Relaxed structures: PdAu

In PdAu, every Pd atom was replaced by Ni or Pt. Each began in the structure of PdAu, and the atoms and the lattice relaxed within its symmetry.

PdAu (Pm-3m), relaxed in r2SCAN (VASP):
{"group": "Pm-3m", "cell": {"a": 3.197}, "sites": [["Au", "1b", 0.5, 0.5, 0.5], ["Pd", "1a", 0, 0, 0]]}

PdAu (Pm-3m), relaxed in BEEF-vdW (VASP):
{"group": "Pm-3m", "cell": {"a": 3.256}, "sites": [["Au", "1b", 0.5, 0.5, 0.5], ["Pd", "1a", 0, 0, 0]]}

PdAu (Pm-3m), relaxed in LDA (Quantum ESPRESSO):
{"group": "Pm-3m", "cell": {"a": 3.134}, "sites": [["Au", "1b", 0.5, 0.5, 0.5], ["Pd", "1a", 0, 0, 0]]}

PdAu (Pm-3m), relaxed in TPSS (VASP):
{"group": "Pm-3m", "cell": {"a": 3.188}, "sites": [["Au", "1b", 0.5, 0.5, 0.5], ["Pd", "1a", 0, 0, 0]]}

PdAu (Pm-3m), relaxed in HSE06 (VASP):
{"group": "Pm-3m", "cell": {"a": 3.198}, "sites": [["Au", "1b", 0.5, 0.5, 0.5], ["Pd", "1a", 0, 0, 0]]}

PdAu (Pm-3m), relaxed in WC (SIESTA):
{"group": "Pm-3m", "cell": {"a": 3.17}, "sites": [["Au", "1b", 0.5, 0.5, 0.5], ["Pd", "1a", 0, 0, 0]]}

NiAu (Pm-3m), relaxed in r2SCAN (VASP):
{"group": "Pm-3m", "cell": {"a": 3.031}, "sites": [["Au", "1b", 0.5, 0.5, 0.5], ["Ni", "1a", 0, 0, 0]]}

NiAu (Pm-3m), relaxed in PBEsol (VASP):
{"group": "Pm-3m", "cell": {"a": 3.009}, "sites": [["Au", "1b", 0.5, 0.5, 0.5], ["Ni", "1a", 0, 0, 0]]}

NiAu (Pm-3m), relaxed in BEEF-vdW (VASP):
{"group": "Pm-3m", "cell": {"a": 3.087}, "sites": [["Au", "1b", 0.5, 0.5, 0.5], ["Ni", "1a", 0, 0, 0]]}

NiAu (Pm-3m), relaxed in LDA (Quantum ESPRESSO):
{"group": "Pm-3m", "cell": {"a": 2.98}, "sites": [["Au", "1b", 0.5, 0.5, 0.5], ["Ni", "1a", 0, 0, 0]]}

NiAu (Pm-3m), relaxed in TPSS (VASP):
{"group": "Pm-3m", "cell": {"a": 3.029}, "sites": [["Au", "1b", 0.5, 0.5, 0.5], ["Ni", "1a", 0, 0, 0]]}

NiAu (Pm-3m), relaxed in WC (SIESTA):
{"group": "Pm-3m", "cell": {"a": 3.023}, "sites": [["Au", "1b", 0.5, 0.5, 0.5], ["Ni", "1a", 0, 0, 0]]}

PtAu (Pm-3m), unstable to distortion according to a learned potential, relaxed in r2SCAN (VASP):
{"group": "Pm-3m", "cell": {"a": 3.204}, "sites": [["Au", "1b", 0.5, 0.5, 0.5], ["Pt", "1a", 0, 0, 0]]}

PtAu (Pm-3m), unstable to distortion according to a learned potential, relaxed in BEEF-vdW (VASP):
{"group": "Pm-3m", "cell": {"a": 3.257}, "sites": [["Au", "1b", 0.5, 0.5, 0.5], ["Pt", "1a", 0, 0, 0]]}

PtAu (Pm-3m), unstable to distortion according to a learned potential, relaxed in TPSS (VASP):
{"group": "Pm-3m", "cell": {"a": 3.201}, "sites": [["Au", "1b", 0.5, 0.5, 0.5], ["Pt", "1a", 0, 0, 0]]}

PtAu (Pm-3m), unstable to distortion according to a learned potential, relaxed in HSE06 (VASP):
{"group": "Pm-3m", "cell": {"a": 3.198}, "sites": [["Au", "1b", 0.5, 0.5, 0.5], ["Pt", "1a", 0, 0, 0]]}

PtAu (Pm-3m), unstable to distortion according to a learned potential, relaxed in WC (SIESTA):
{"group": "Pm-3m", "cell": {"a": 3.191}, "sites": [["Au", "1b", 0.5, 0.5, 0.5], ["Pt", "1a", 0, 0, 0]]}

NiAu (Pm-3m), held on the lattice of PdAu, spin-polarized, relaxed in r2SCAN (VASP):
{"group": "Pm-3m", "cell": {"a": 3.197}, "sites": [["Au", "1b", 0.5, 0.5, 0.5], ["Ni", "1a", 0, 0, 0]]}

NiAu (Pm-3m), held on the lattice of PdAu, spin-polarized, relaxed in PBEsol (VASP):
{"group": "Pm-3m", "cell": {"a": 3.161}, "sites": [["Au", "1b", 0.5, 0.5, 0.5], ["Ni", "1a", 0, 0, 0]]}

NiAu (Pm-3m), held on the lattice of PdAu, spin-polarized, relaxed in BEEF-vdW (VASP):
{"group": "Pm-3m", "cell": {"a": 3.255}, "sites": [["Au", "1b", 0.5, 0.5, 0.5], ["Ni", "1a", 0, 0, 0]]}

NiAu (Pm-3m), held on the lattice of PdAu, spin-polarized, relaxed in LDA (Quantum ESPRESSO):
{"group": "Pm-3m", "cell": {"a": 3.134}, "sites": [["Au", "1b", 0.5, 0.5, 0.5], ["Ni", "1a", 0, 0, 0]]}

NiAu (Pm-3m), held on the lattice of PdAu, spin-polarized, relaxed in TPSS (VASP):
{"group": "Pm-3m", "cell": {"a": 3.188}, "sites": [["Au", "1b", 0.5, 0.5, 0.5], ["Ni", "1a", 0, 0, 0]]}

NiAu (Pm-3m), held on the lattice of PdAu, spin-polarized, relaxed in WC (SIESTA):
{"group": "Pm-3m", "cell": {"a": 3.17}, "sites": [["Au", "1b", 0.5, 0.5, 0.5], ["Ni", "1a", 0, 0, 0]]}
